Relaxed surfaces of CsNb2S4 (Pnnm)

Miller indices refer to the conventional cell with roughly a = 5.8 Å, b = 17.5 Å, c = 3.5 Å. A slab's termination, or an adsorbate's site, needn't be the most stable one. Unless it was free, the lattice is the bulk crystal's, which may come from another functional.

A (010) slab (4 Cs, 8 Nb and 16 S atoms), relaxed in r2SCAN+rVV10 with the first 18 atoms held:
28
Lattice="6.7336 0 0 3.2104 5.919 0 0 0 33.6649" pbc="T T F"
Nb 4.893 2.913 12.51
Nb 8.26 2.913 12.513
Nb 6.499 5.872 12.513
Nb 9.865 5.872 12.51
S 6.598 1.923 14.036
S 4.836 4.883 14.036
S 3.221 1.917 14.054
S 8.193 4.877 14.054
Cs 0 0 16.832
Cs 4.972 2.959 16.832
S 1.751 1.042 19.61
S 5.108 1.036 19.629
S 3.346 3.996 19.629
S 6.723 4.002 19.61
Nb 0.079 0.047 21.155
Nb 3.445 0.047 21.152
Nb 1.684 3.006 21.152
Nb 5.051 3.006 21.155
Cs 6.551 5.903 8.454
S 3.223 1.937 10.983
S 6.592 1.919 10.958
S 4.818 4.872 10.974
S 8.212 4.869 10.983
S 1.749 1.022 22.682
S 5.114 1.04 22.707
S 3.364 4.006 22.691
S 6.704 4.009 22.682
Cs 1.632 2.975 25.211

A (010) slab (2 Cs, 4 Nb and 8 S atoms), relaxed in r2SCAN+rVV10 with the first 5 atoms held:
14
Lattice="3.4441 0 0 0 5.7861 0 0 0 30.8868" pbc="T T F"
Nb 1.722 2.801 12.513
Nb 0 5.695 12.51
S 1.722 0.867 14.036
S 0 3.748 14.054
Cs 0 0 16.832
Cs 1.722 2.882 8.445
S 1.722 0.848 10.954
S 0 3.765 10.982
S 0 2.128 19.587
S 1.722 4.996 19.646
Nb 0 0.219 21.175
Nb 1.722 3.027 21.169
S 0 2.127 22.701
S 1.722 4.996 22.671
